Relaxed structures from a DFT study of In at the coincidence interface of Cu(111) with bcc Ta(110)

They can include metastable forms and reference structures, such as a clean host or a free molecule. Learned potentials proposed many of the starting structures, and made any amorphous part.

A periodic cell (Cu97InTa40), relaxed in r2SCAN with the first 24 atoms held:
138
Lattice="7.5846 4.379 0 -2.5282 8.7579 0 0.9129 1.7468 23.9855" pbc="T T T"
Ta 0.338 3.872 20.048
Ta 3.619 4.77 20.002
Ta 6.896 5.652 20.015
Ta 4.634 7.392 20.05
Ta -0.975 8.268 20.037
Ta 0.043 10.903 19.997
Ta 3.338 11.817 20.033
Ta 1.357 6.507 20.109
Ta 2.33 9.189 20.098
Ta 5.619 10.016 20.083
Cu 1.108 2.26 22.237
Cu 2.27 4.449 22.222
Cu 5.094 4.63 22.236
Cu 1.385 11.192 22.22
Cu 3.554 6.615 22.31
Cu 6.22 6.824 22.319
Cu 0.084 9.008 22.298
Cu 5.026 13.202 22.303
Cu 4.904 8.844 22.408
Cu 3.815 10.988 22.425
Cu 6.289 11.154 22.401
Cu 7.389 9.021 22.455
Cu 1.112 6.769 22.619
Cu 2.482 8.844 22.604
Cu 2.828 2.094 0.33
Cu 0.271 2.049 0.408
Cu 6.61 4.242 0.389
Cu 4.085 4.251 0.396
Cu -0.951 8.677 0.37
Cu 2.827 10.818 0.41
Cu 5.373 10.847 0.448
Cu 1.544 4.215 0.493
Cu 2.826 6.387 0.545
Cu 5.332 6.424 0.5
Cu 4.098 8.607 0.505
Cu 1.552 8.653 0.5
Cu -1.008 4.246 0.588
Cu 0.267 6.466 0.595
Cu 1.592 1.354 2.457
Cu 0.307 3.513 2.543
Cu 2.854 3.524 2.486
Cu 5.38 3.527 2.474
Cu 4.103 5.696 2.542
Cu 6.644 5.711 2.498
Cu 2.815 7.894 2.549
Cu 1.571 10.11 2.494
Cu 4.093 10.097 2.512
Cu 5.378 12.3 2.484
Cu -0.987 5.717 2.593
Cu 1.556 5.698 2.572
Cu 0.289 7.923 2.56
Cu 5.338 7.887 2.58
Cu 0.344 0.617 4.546
Cu 4.129 2.798 4.547
Cu 1.602 2.804 4.552
Cu 0.304 4.985 4.615
Cu 2.849 4.981 4.579
Cu 5.395 4.986 4.551
Cu -0.96 7.176 4.629
Cu 1.562 7.166 4.614
Cu 4.088 7.165 4.606
Cu 6.64 7.177 4.58
Cu 0.319 9.373 4.578
Cu 2.837 9.354 4.577
Cu 5.348 9.359 4.626
Cu 4.124 11.551 4.558
Cu 0.347 2.09 6.596
Cu 2.865 2.075 6.616
Cu 1.596 4.275 6.626
Cu 4.137 4.26 6.589
Cu 6.677 4.254 6.587
Cu 5.388 6.455 6.611
Cu 2.869 10.795 6.611
Cu 0.318 6.447 6.706
Cu 2.839 6.439 6.666
Cu -0.938 8.635 6.669
Cu 1.578 8.622 6.653
Cu 4.099 8.621 6.685
Cu 6.65 8.652 6.657
Cu 5.37 10.806 6.71
Cu 2.863 3.574 8.631
Cu 4.15 5.72 8.65
Cu 6.696 5.721 8.6
Cu 2.894 12.246 8.574
Cu 1.576 1.368 8.678
Cu 0.372 3.554 8.682
Cu 2.817 7.896 8.748
Cu 5.464 7.937 8.681
Cu 1.587 10.076 8.662
Cu 5.366 12.259 8.746
Cu -0.908 5.74 8.803
Cu 1.61 5.72 8.79
Cu 0.323 7.916 8.771
Cu 4.111 10.041 8.821
Cu 5.507 4.887 10.563
Cu 1.595 11.607 10.556
Cu 6.864 7.076 10.745
Cu 0.226 9.486 10.745
Cu 1.713 2.868 10.787
Cu 5.365 13.694 10.786
Cu 0.402 4.9 10.871
Cu 3.022 5.018 10.889
Cu -0.943 7.311 10.885
In 4.285 7.309 10.893
Cu 3.992 11.453 10.884
Cu 1.484 7.092 10.972
Cu 2.601 9.349 10.963
Cu 5.562 9.553 10.994
Ta 0.943 1.71 13.109
Ta 5.222 5.213 13.091
Ta 1.708 11.31 13.081
Ta 1.916 4.321 13.157
Ta -0.317 6.091 13.179
Ta 6.258 7.874 13.179
Ta 0.693 8.689 13.158
Ta 3.991 9.589 13.192
Ta 5.016 12.22 13.152
Ta 2.895 6.937 13.295
Ta 3.601 4.754 15.418
Ta 6.881 5.65 15.405
Ta 0.06 10.89 15.403
Ta 3.347 11.782 15.414
Ta 0.311 3.894 15.456
Ta 1.304 6.518 15.512
Ta 4.606 7.393 15.482
Ta -0.96 8.274 15.451
Ta 2.337 9.155 15.474
Ta 5.612 10.026 15.474
Ta 0.949 1.704 17.724
Ta 1.963 4.334 17.742
Ta 5.242 5.209 17.725
Ta 1.701 11.338 17.72
Ta -0.319 6.078 17.806
Ta 2.965 6.97 17.798
Ta 6.252 7.831 17.769
Ta 0.693 8.712 17.78
Ta 3.975 9.6 17.798
Ta 4.991 12.219 17.751

A periodic cell (Cu97InTa40), relaxed in r2SCAN with the first 24 atoms held:
138
Lattice="7.5846 4.379 0 -2.5282 8.7579 0 0.9129 1.7468 23.9855" pbc="T T T"
Ta 0.338 3.872 20.048
Ta 3.619 4.77 20.002
Ta 6.896 5.652 20.015
Ta 4.634 7.392 20.05
Ta -0.975 8.268 20.037
Ta 0.043 10.903 19.997
Ta 3.338 11.817 20.033
Ta 1.357 6.507 20.109
Ta 2.33 9.189 20.098
Ta 5.619 10.016 20.083
Cu 1.108 2.26 22.237
Cu 2.27 4.449 22.222
Cu 5.094 4.63 22.236
Cu 1.385 11.192 22.22
Cu 3.554 6.615 22.31
Cu 6.22 6.824 22.319
Cu 0.084 9.008 22.298
Cu 5.026 13.202 22.303
Cu 4.904 8.844 22.408
Cu 3.815 10.988 22.425
Cu 6.289 11.154 22.401
Cu 7.389 9.021 22.455
Cu 1.112 6.769 22.619
Cu 2.482 8.844 22.604
Cu 2.809 2.092 0.329
Cu 0.251 2.046 0.41
Cu 4.065 4.25 0.396
Cu 6.591 4.241 0.389
Cu -0.969 8.675 0.369
Cu 2.808 10.817 0.408
Cu 5.354 10.845 0.449
Cu 1.523 4.211 0.495
Cu 2.808 6.383 0.548
Cu 5.313 6.421 0.501
Cu 4.079 8.604 0.506
Cu 1.534 8.652 0.496
Cu -1.028 4.245 0.587
Cu 0.248 6.465 0.592
Cu 1.556 1.35 2.457
Cu 0.269 3.509 2.547
Cu 2.817 3.519 2.486
Cu 5.345 3.526 2.472
Cu 4.068 5.69 2.547
Cu 6.608 5.707 2.504
Cu 2.779 7.889 2.548
Cu 1.536 10.107 2.49
Cu 4.058 10.093 2.509
Cu 5.344 12.297 2.482
Cu -1.023 5.715 2.589
Cu 1.519 5.692 2.572
Cu 0.255 7.921 2.553
Cu 5.302 7.883 2.579
Cu 0.294 0.609 4.549
Cu 4.077 2.794 4.541
Cu 1.546 2.795 4.553
Cu 0.244 4.979 4.617
Cu 2.793 4.97 4.58
Cu 5.343 4.981 4.561
Cu -1.008 7.174 4.622
Cu 1.509 7.158 4.611
Cu 4.036 7.157 4.607
Cu 6.583 7.172 4.59
Cu 2.787 9.349 4.573
Cu 0.27 9.367 4.572
Cu 5.296 9.354 4.622
Cu 4.074 11.548 4.551
Cu 0.274 2.075 6.598
Cu 2.796 2.067 6.604
Cu 6.612 4.245 6.593
Cu 1.511 4.26 6.621
Cu 4.069 4.251 6.595
Cu 5.314 6.45 6.627
Cu 1.518 8.608 6.649
Cu 2.805 10.794 6.599
Cu 0.249 6.438 6.71
Cu 2.767 6.415 6.656
Cu -0.993 8.629 6.671
Cu 4.037 8.609 6.682
Cu 6.561 8.64 6.677
Cu 5.312 10.81 6.688
Cu 2.768 3.567 8.616
Cu 6.603 5.706 8.601
Cu 1.49 10.084 8.632
Cu 2.807 12.24 8.588
Cu 1.492 1.356 8.68
Cu 0.264 3.533 8.676
Cu 4.063 5.725 8.664
Cu 2.784 7.821 8.723
Cu 4.061 10.063 8.748
Cu 5.299 12.262 8.743
Cu -0.995 5.721 8.804
Cu 1.514 5.694 8.784
Cu 0.259 7.902 8.79
Cu 5.34 7.908 8.764
Cu 5.363 4.917 10.55
Cu 3.976 2.888 10.579
Cu 6.713 7.047 10.717
Cu 1.584 2.871 10.759
Cu 2.941 5.097 10.844
Cu 0.067 9.469 10.792
Cu 5.235 13.685 10.807
Cu 0.27 4.845 10.873
Cu -1.067 7.247 10.88
In 2.637 9.224 10.902
Cu 3.924 11.514 10.907
Cu 1.358 6.979 10.995
Cu 4.321 7.169 10.958
Cu 5.426 9.431 10.963
Ta 0.96 1.71 13.108
Ta 1.944 4.327 13.132
Ta 5.263 5.229 13.074
Ta 6.271 7.857 13.141
Ta 1.752 11.322 13.101
Ta -0.309 6.077 13.181
Ta 2.964 6.944 13.19
Ta 0.702 8.667 13.199
Ta 5.042 12.226 13.17
Ta 4.062 9.598 13.296
Ta 0.336 3.894 15.441
Ta 3.617 4.759 15.398
Ta 6.902 5.656 15.406
Ta 0.08 10.895 15.402
Ta 3.363 11.787 15.433
Ta 1.345 6.518 15.478
Ta 4.624 7.387 15.461
Ta -0.938 8.273 15.465
Ta 2.355 9.15 15.495
Ta 5.653 10.026 15.509
Ta 0.962 1.71 17.724
Ta 1.973 4.339 17.734
Ta 5.247 5.212 17.716
Ta 1.706 11.342 17.73
Ta -0.301 6.076 17.806
Ta 2.975 6.968 17.788
Ta 6.264 7.83 17.767
Ta 0.705 8.71 17.783
Ta 3.985 9.598 17.808
Ta 5.002 12.223 17.758

A periodic cell (Cu97InTa40), relaxed in r2SCAN with the first 24 atoms held:
138
Lattice="7.5846 4.379 0 -2.5282 8.7579 0 0.9129 1.7468 23.9855" pbc="T T T"
Ta 0.338 3.872 20.048
Ta 3.619 4.77 20.002
Ta 6.896 5.652 20.015
Ta 4.634 7.392 20.05
Ta -0.975 8.268 20.037
Ta 0.043 10.903 19.997
Ta 3.338 11.817 20.033
Ta 1.357 6.507 20.109
Ta 2.33 9.189 20.098
Ta 5.619 10.016 20.083
Cu 1.108 2.26 22.237
Cu 2.27 4.449 22.222
Cu 5.094 4.63 22.236
Cu 1.385 11.192 22.22
Cu 3.554 6.615 22.31
Cu 6.22 6.824 22.319
Cu 0.084 9.008 22.298
Cu 5.026 13.202 22.303
Cu 4.904 8.844 22.408
Cu 3.815 10.988 22.425
Cu 6.289 11.154 22.401
Cu 7.389 9.021 22.455
Cu 1.112 6.769 22.619
Cu 2.482 8.844 22.604
Cu 2.818 2.118 0.331
Cu 0.262 2.073 0.411
Cu 4.073 4.276 0.396
Cu 6.6 4.266 0.388
Cu -0.96 8.703 0.366
Cu 2.816 10.842 0.409
Cu 5.363 10.871 0.444
Cu 1.535 4.241 0.499
Cu 5.322 6.446 0.501
Cu 4.088 8.631 0.506
Cu 1.544 8.678 0.496
Cu -1.019 4.269 0.585
Cu 2.819 6.415 0.551
Cu 0.256 6.492 0.59
Cu 1.574 1.397 2.463
Cu 0.289 3.556 2.546
Cu 2.835 3.57 2.492
Cu 5.358 3.572 2.473
Cu 4.086 5.74 2.548
Cu 6.625 5.752 2.502
Cu 4.072 10.141 2.508
Cu 1.551 10.154 2.498
Cu 5.358 12.345 2.477
Cu 1.538 5.747 2.573
Cu -1.007 5.762 2.582
Cu 2.798 7.942 2.552
Cu 5.321 7.93 2.577
Cu 0.272 7.972 2.553
Cu 4.092 11.615 4.549
Cu 0.316 0.675 4.551
Cu 1.576 2.866 4.559
Cu 4.096 2.864 4.554
Cu 0.273 5.049 4.603
Cu 2.819 5.05 4.582
Cu 5.366 5.045 4.561
Cu -0.987 7.244 4.608
Cu 1.538 7.24 4.614
Cu 4.065 7.23 4.606
Cu 6.614 7.235 4.581
Cu 0.294 9.436 4.592
Cu 2.81 9.423 4.586
Cu 5.32 9.42 4.612
Cu 0.317 2.159 6.597
Cu 2.828 2.153 6.636
Cu 4.089 4.348 6.602
Cu 6.639 4.324 6.597
Cu 1.552 4.36 6.618
Cu 5.352 6.529 6.614
Cu 6.602 8.722 6.646
Cu 2.822 10.895 6.616
Cu 0.289 6.542 6.67
Cu 2.806 6.538 6.662
Cu -0.97 8.71 6.679
Cu 1.558 8.716 6.687
Cu 4.065 8.702 6.685
Cu 5.335 10.897 6.668
Cu 5.351 3.613 8.606
Cu 2.797 3.672 8.639
Cu 6.654 5.806 8.587
Cu 1.538 1.441 8.702
Cu 0.316 3.639 8.66
Cu -0.915 5.848 8.7
Cu 1.577 5.833 8.743
Cu 4.08 5.852 8.656
Cu 5.372 7.987 8.706
Cu 1.549 10.196 8.715
Cu 4.033 10.183 8.727
Cu 0.308 8.029 8.781
Cu 2.825 7.997 8.833
Cu 5.332 12.343 8.766
Cu 5.39 5.112 10.531
Cu 4.005 3.021 10.619
Cu 6.755 7.169 10.702
Cu 1.595 2.944 10.773
Cu 0.439 5.026 10.831
Cu 0.217 9.633 10.805
Cu 5.267 13.775 10.804
Cu 2.958 5.189 10.851
Cu 1.54 7.215 10.916
Cu 4.243 7.299 10.95
Cu -0.882 7.478 10.941
In 5.437 9.607 10.893
Cu 3.824 11.655 10.922
Cu 2.623 9.41 10.989
Ta 0.973 1.665 13.115
Ta 1.959 4.284 13.133
Ta 5.242 5.146 13.065
Ta 1.707 11.254 13.108
Ta -0.289 6.045 13.205
Ta 2.96 6.898 13.194
Ta 6.232 7.787 13.167
Ta 0.719 8.637 13.164
Ta 5.053 12.168 13.163
Ta 3.948 9.539 13.294
Ta 0.321 3.86 15.437
Ta 3.613 4.721 15.408
Ta 6.897 5.615 15.392
Ta 0.063 10.86 15.416
Ta 3.359 11.748 15.431
Ta 1.341 6.483 15.486
Ta 4.616 7.347 15.466
Ta -0.941 8.236 15.454
Ta 2.333 9.113 15.503
Ta 5.63 9.987 15.499
Ta 0.953 1.691 17.723
Ta 1.965 4.32 17.738
Ta 5.248 5.192 17.715
Ta 1.701 11.325 17.734
Ta -0.31 6.059 17.806
Ta 2.973 6.95 17.787
Ta 6.259 7.815 17.765
Ta 0.697 8.693 17.783
Ta 3.982 9.583 17.81
Ta 5 12.205 17.757

A periodic cell (Cu97InTa40), relaxed in r2SCAN with the first 24 atoms held:
138
Lattice="7.5846 4.379 0 -2.5282 8.7579 0 0.9129 1.7468 23.9855" pbc="T T T"
Ta 0.338 3.872 20.048
Ta 3.619 4.77 20.002
Ta 6.896 5.652 20.015
Ta 4.634 7.392 20.05
Ta -0.975 8.268 20.037
Ta 0.043 10.903 19.997
Ta 3.338 11.817 20.033
Ta 1.357 6.507 20.109
Ta 2.33 9.189 20.098
Ta 5.619 10.016 20.083
Cu 1.108 2.26 22.237
Cu 2.27 4.449 22.222
Cu 5.094 4.63 22.236
Cu 1.385 11.192 22.22
Cu 3.554 6.615 22.31
Cu 6.22 6.824 22.319
Cu 0.084 9.008 22.298
Cu 5.026 13.202 22.303
Cu 4.904 8.844 22.408
Cu 3.815 10.988 22.425
Cu 6.289 11.154 22.401
Cu 7.389 9.021 22.455
Cu 1.112 6.769 22.619
Cu 2.482 8.844 22.604
Cu 2.822 2.067 0.332
Cu 0.263 2.019 0.406
Cu 4.079 4.224 0.398
Cu 6.602 4.215 0.389
Cu -0.957 8.65 0.368
Cu 2.822 10.793 0.412
Cu 5.368 10.819 0.448
Cu 1.536 4.182 0.489
Cu 2.82 6.356 0.541
Cu 5.326 6.397 0.502
Cu 1.549 8.629 0.5
Cu 4.093 8.579 0.505
Cu -1.014 4.218 0.586
Cu 0.262 6.439 0.594
Cu 1.58 1.302 2.453
Cu 0.293 3.456 2.543
Cu 2.841 3.472 2.486
Cu 5.369 3.481 2.477
Cu 4.089 5.645 2.545
Cu 6.63 5.661 2.501
Cu 2.807 7.842 2.547
Cu 4.086 10.046 2.511
Cu 1.564 10.063 2.494
Cu 5.367 12.25 2.476
Cu 1.543 5.641 2.567
Cu -0.997 5.663 2.588
Cu 5.328 7.836 2.584
Cu 0.281 7.875 2.551
Cu 0.324 0.542 4.539
Cu 1.582 2.722 4.55
Cu 4.114 2.731 4.548
Cu 0.281 4.899 4.611
Cu 2.825 4.905 4.582
Cu 5.372 4.92 4.561
Cu -0.975 7.103 4.606
Cu 1.548 7.087 4.6
Cu 4.072 7.093 4.617
Cu 6.618 7.101 4.596
Cu 0.309 9.3 4.564
Cu 2.829 9.283 4.574
Cu 5.336 9.285 4.634
Cu 4.11 11.483 4.551
Cu 0.318 1.984 6.6
Cu 1.562 4.152 6.623
Cu 4.107 4.177 6.602
Cu 5.356 6.368 6.648
Cu -0.957 8.545 6.634
Cu 1.573 8.515 6.629
Cu 0.324 10.732 6.605
Cu 2.854 10.711 6.601
Cu 4.12 12.925 6.584
Cu 0.29 6.337 6.668
Cu 2.822 6.339 6.67
Cu 4.089 8.53 6.702
Cu 6.616 8.543 6.693
Cu 5.357 10.722 6.692
Cu 2.849 3.444 8.632
Cu 6.658 5.609 8.616
Cu 1.583 9.933 8.629
Cu 2.863 12.148 8.574
Cu 0.318 3.407 8.717
Cu 1.579 5.54 8.703
Cu 4.131 5.624 8.718
Cu 0.277 7.8 8.684
Cu -0.966 10.015 8.658
Cu 5.336 12.17 8.716
Cu -0.946 5.608 8.794
Cu 2.864 7.773 8.761
Cu 5.395 7.805 8.793
Cu 4.089 9.956 8.79
Cu 1.596 11.408 10.526
Cu 5.501 4.751 10.596
Cu 0.217 9.356 10.712
Cu 1.704 2.769 10.784
Cu 6.734 6.894 10.781
Cu 5.383 13.607 10.775
Cu 0.228 4.662 10.934
Cu 3.134 4.859 10.928
In 1.493 6.909 10.9
Cu -1.09 7.126 10.851
Cu 5.386 9.303 10.911
Cu 3.997 11.352 10.879
Cu 4.312 7.106 10.983
Cu 2.715 9.214 10.951
Ta 0.927 1.742 13.107
Ta 5.25 5.27 13.093
Ta 1.714 11.378 13.064
Ta 4.994 12.261 13.147
Ta 1.898 4.365 13.158
Ta -0.35 6.107 13.21
Ta 6.235 7.892 13.154
Ta 0.724 8.739 13.174
Ta 3.996 9.632 13.197
Ta 3.007 6.988 13.292
Ta 0.31 3.921 15.448
Ta 3.601 4.784 15.419
Ta 6.893 5.676 15.415
Ta -0.95 8.299 15.443
Ta 0.061 10.92 15.387
Ta 3.345 11.812 15.42
Ta 1.324 6.547 15.501
Ta 4.622 7.422 15.492
Ta 2.341 9.185 15.476
Ta 5.611 10.053 15.485
Ta 0.955 1.717 17.721
Ta 1.963 4.347 17.742
Ta 5.245 5.218 17.729
Ta 1.699 11.352 17.719
Ta -0.314 6.09 17.806
Ta 2.966 6.98 17.799
Ta 6.257 7.842 17.77
Ta 0.696 8.722 17.776
Ta 3.975 9.613 17.797
Ta 4.996 12.233 17.753

A periodic cell (Cu97InTa40), relaxed in r2SCAN with the first 24 atoms held:
138
Lattice="7.5846 4.379 0 -2.5282 8.7579 0 0.9129 1.7468 23.9855" pbc="T T T"
Ta 0.338 3.872 20.048
Ta 3.619 4.77 20.002
Ta 6.896 5.652 20.015
Ta 4.634 7.392 20.05
Ta -0.975 8.268 20.037
Ta 0.043 10.903 19.997
Ta 3.338 11.817 20.033
Ta 1.357 6.507 20.109
Ta 2.33 9.189 20.098
Ta 5.619 10.016 20.083
Cu 1.108 2.26 22.237
Cu 2.27 4.449 22.222
Cu 5.094 4.63 22.236
Cu 1.385 11.192 22.22
Cu 3.554 6.615 22.31
Cu 6.22 6.824 22.319
Cu 0.084 9.008 22.298
Cu 5.026 13.202 22.303
Cu 4.904 8.844 22.408
Cu 3.815 10.988 22.425
Cu 6.289 11.154 22.401
Cu 7.389 9.021 22.455
Cu 1.112 6.769 22.619
Cu 2.482 8.844 22.604
Cu 2.842 2.071 0.33
Cu 0.283 2.025 0.404
Cu 4.098 4.229 0.396
Cu 6.622 4.22 0.387
Cu -0.937 8.654 0.368
Cu 2.84 10.796 0.412
Cu 5.386 10.822 0.449
Cu 1.553 4.188 0.487
Cu 2.837 6.362 0.541
Cu 5.345 6.401 0.502
Cu 1.567 8.63 0.502
Cu 4.11 8.582 0.507
Cu -0.996 4.222 0.59
Cu 0.279 6.44 0.6
Cu 1.618 1.31 2.451
Cu 0.328 3.466 2.542
Cu 2.877 3.481 2.478
Cu 5.406 3.488 2.47
Cu 4.123 5.654 2.543
Cu 6.668 5.67 2.495
Cu 1.599 10.066 2.495
Cu 4.118 10.051 2.516
Cu 5.402 12.257 2.477
Cu 1.576 5.649 2.57
Cu -0.966 5.668 2.599
Cu 2.84 7.848 2.553
Cu 5.361 7.843 2.59
Cu 0.315 7.878 2.557
Cu 0.381 0.557 4.536
Cu 1.639 2.739 4.543
Cu 4.167 2.74 4.533
Cu 5.429 4.931 4.547
Cu 0.33 4.911 4.619
Cu 2.877 4.917 4.579
Cu -0.928 7.112 4.616
Cu 1.596 7.093 4.61
Cu 4.121 7.102 4.624
Cu 6.675 7.114 4.591
Cu 0.361 9.306 4.569
Cu 2.877 9.287 4.584
Cu 5.38 9.29 4.649
Cu 4.161 11.495 4.551
Cu 0.402 2.011 6.596
Cu 1.631 4.181 6.63
Cu 4.184 4.187 6.577
Cu 5.444 6.386 6.627
Cu 1.637 8.512 6.644
Cu -0.887 8.556 6.648
Cu 0.395 10.746 6.589
Cu 2.919 10.723 6.593
Cu 4.196 12.949 6.578
Cu 0.347 6.352 6.681
Cu 2.885 6.351 6.681
Cu 4.142 8.526 6.735
Cu 6.681 8.557 6.7
Cu 5.411 10.732 6.7
Cu 2.934 3.447 8.602
Cu 6.77 5.645 8.616
Cu 4.267 5.651 8.642
Cu 1.67 9.936 8.603
Cu 2.96 12.172 8.56
Cu 0.412 3.443 8.73
Cu 1.618 5.619 8.736
Cu 0.371 7.794 8.727
Cu -0.869 10.036 8.652
Cu 5.417 12.188 8.719
Cu -0.883 5.63 8.797
Cu 5.479 7.827 8.805
Cu 4.153 9.951 8.796
Cu 2.913 7.748 8.861
Cu 1.738 11.383 10.501
Cu 5.674 4.774 10.621
Cu 0.355 9.336 10.664
Cu 1.789 2.72 10.828
Cu 6.849 6.957 10.8
Cu -0.956 7.165 10.836
Cu 4.108 11.343 10.849
Cu 5.522 13.639 10.771
Cu 0.356 4.776 10.924
In 3.121 4.998 10.868
Cu 5.509 9.369 10.936
Cu 1.443 7.037 10.967
Cu 4.423 7.238 11.021
Cu 2.761 9.152 10.951
Ta 0.897 1.75 13.126
Ta 5.221 5.303 13.128
Ta 0.684 8.738 13.136
Ta 1.674 11.378 13.057
Ta 4.979 12.277 13.132
Ta -0.35 6.14 13.182
Ta 2.93 7.023 13.211
Ta 6.227 7.917 13.169
Ta 3.984 9.647 13.185
Ta 1.844 4.36 13.27
Ta 3.586 4.801 15.442
Ta 6.868 5.687 15.424
Ta -0.971 8.306 15.439
Ta 0.049 10.927 15.399
Ta 3.324 11.82 15.409
Ta 0.276 3.932 15.487
Ta 1.307 6.567 15.489
Ta 4.583 7.438 15.47
Ta 2.322 9.196 15.458
Ta 5.595 10.069 15.477
Ta 0.947 1.718 17.726
Ta 5.232 5.225 17.73
Ta 1.695 11.354 17.723
Ta 4.985 12.235 17.749
Ta 1.956 4.355 17.754
Ta -0.325 6.099 17.805
Ta 2.955 6.991 17.795
Ta 6.241 7.851 17.773
Ta 0.689 8.726 17.766
Ta 3.965 9.617 17.792

A periodic cell (Cu97InTa40), relaxed in r2SCAN with the first 24 atoms held:
138
Lattice="7.5846 4.379 0 -2.5282 8.7579 0 0.9129 1.7468 23.9855" pbc="T T T"
Ta 0.338 3.872 20.048
Ta 3.619 4.77 20.002
Ta 6.896 5.652 20.015
Ta 4.634 7.392 20.05
Ta -0.975 8.268 20.037
Ta 0.043 10.903 19.997
Ta 3.338 11.817 20.033
Ta 1.357 6.507 20.109
Ta 2.33 9.189 20.098
Ta 5.619 10.016 20.083
Cu 1.108 2.26 22.237
Cu 2.27 4.449 22.222
Cu 5.094 4.63 22.236
Cu 1.385 11.192 22.22
Cu 3.554 6.615 22.31
Cu 6.22 6.824 22.319
Cu 0.084 9.008 22.298
Cu 5.026 13.202 22.303
Cu 4.904 8.844 22.408
Cu 3.815 10.988 22.425
Cu 6.289 11.154 22.401
Cu 7.389 9.021 22.455
Cu 1.112 6.769 22.619
Cu 2.482 8.844 22.604
Cu 2.795 2.117 0.33
Cu 0.239 2.073 0.412
Cu 4.05 4.275 0.395
Cu 6.576 4.266 0.387
Cu -0.985 8.702 0.368
Cu 2.792 10.841 0.408
Cu 5.337 10.87 0.446
Cu 1.511 4.24 0.502
Cu 5.298 6.447 0.499
Cu 4.064 8.631 0.509
Cu 1.519 8.678 0.493
Cu -1.042 4.269 0.584
Cu 2.794 6.413 0.553
Cu 0.231 6.492 0.588
Cu 1.53 1.398 2.464
Cu 2.792 3.568 2.492
Cu 5.314 3.571 2.471
Cu 4.041 5.739 2.545
Cu 6.581 5.754 2.5
Cu 4.026 10.139 2.511
Cu 1.506 10.153 2.496
Cu 5.311 12.344 2.479
Cu 0.246 3.556 2.55
Cu 1.491 5.747 2.574
Cu -1.054 5.762 2.579
Cu 2.75 7.941 2.551
Cu 5.277 7.929 2.577
Cu 0.224 7.973 2.552
Cu 0.251 0.675 4.546
Cu 4.025 11.611 4.55
Cu 1.515 2.863 4.565
Cu 4.034 2.86 4.553
Cu 2.751 5.047 4.577
Cu 5.302 5.045 4.552
Cu 0.203 5.051 4.607
Cu -1.057 7.242 4.609
Cu 1.462 7.242 4.614
Cu 3.997 7.225 4.6
Cu 6.551 7.236 4.584
Cu 0.23 9.438 4.594
Cu 2.741 9.417 4.589
Cu 5.252 9.418 4.613
Cu 0.237 2.155 6.6
Cu 2.758 2.152 6.65
Cu 4.003 4.346 6.587
Cu 6.554 4.323 6.587
Cu 1.463 4.356 6.613
Cu 2.7 6.534 6.642
Cu 5.27 6.529 6.606
Cu 2.743 10.881 6.623
Cu 0.182 6.538 6.691
Cu -1.049 8.717 6.668
Cu 1.467 8.714 6.704
Cu 3.975 8.684 6.679
Cu 6.511 8.724 6.655
Cu 5.25 10.889 6.673
Cu 0.205 3.639 8.645
Cu 5.224 3.616 8.584
Cu 2.689 3.676 8.639
Cu 6.547 5.801 8.584
Cu 3.962 5.865 8.607
Cu 1.448 1.444 8.707
Cu 1.448 5.831 8.73
Cu 5.268 8.006 8.72
Cu 3.984 10.111 8.724
Cu 5.257 12.367 8.717
Cu -1.055 5.827 8.783
Cu 0.198 8.021 8.8
Cu 2.709 7.981 8.834
Cu 1.463 10.193 8.761
Cu 5.201 5.167 10.51
Cu 6.586 7.203 10.647
Cu 3.785 3.041 10.695
Cu 1.417 2.927 10.764
Cu 0.281 5.001 10.812
Cu 7.68 5.076 10.845
Cu 2.811 5.244 10.789
Cu 0.081 9.587 10.833
Cu 1.387 7.183 10.933
Cu -1.039 7.383 10.929
Cu 4.156 7.403 10.917
In 3.802 11.557 10.884
Cu 2.505 9.308 11.022
Cu 5.455 9.492 10.952
Ta 1.011 1.667 13.133
Ta 1.99 4.275 13.109
Ta 5.304 5.158 13.059
Ta 6.29 7.81 13.12
Ta -0.271 6.031 13.174
Ta 2.976 6.891 13.17
Ta 0.737 8.625 13.183
Ta 4.03 9.507 13.213
Ta 1.755 11.23 13.161
Ta 5.114 12.184 13.281
Ta 0.352 3.862 15.429
Ta 3.641 4.722 15.394
Ta 6.916 5.618 15.406
Ta 4.643 7.346 15.441
Ta 0.094 10.859 15.429
Ta 1.368 6.475 15.475
Ta -0.899 8.235 15.495
Ta 2.38 9.104 15.482
Ta 5.658 9.976 15.484
Ta 3.384 11.741 15.461
Ta 0.965 1.695 17.728
Ta 1.981 4.324 17.733
Ta 5.253 5.198 17.719
Ta 1.717 11.325 17.738
Ta -0.293 6.055 17.805
Ta 2.985 6.951 17.777
Ta 6.27 7.816 17.753
Ta 0.717 8.69 17.789
Ta 3.997 9.577 17.804
Ta 5.01 12.202 17.77
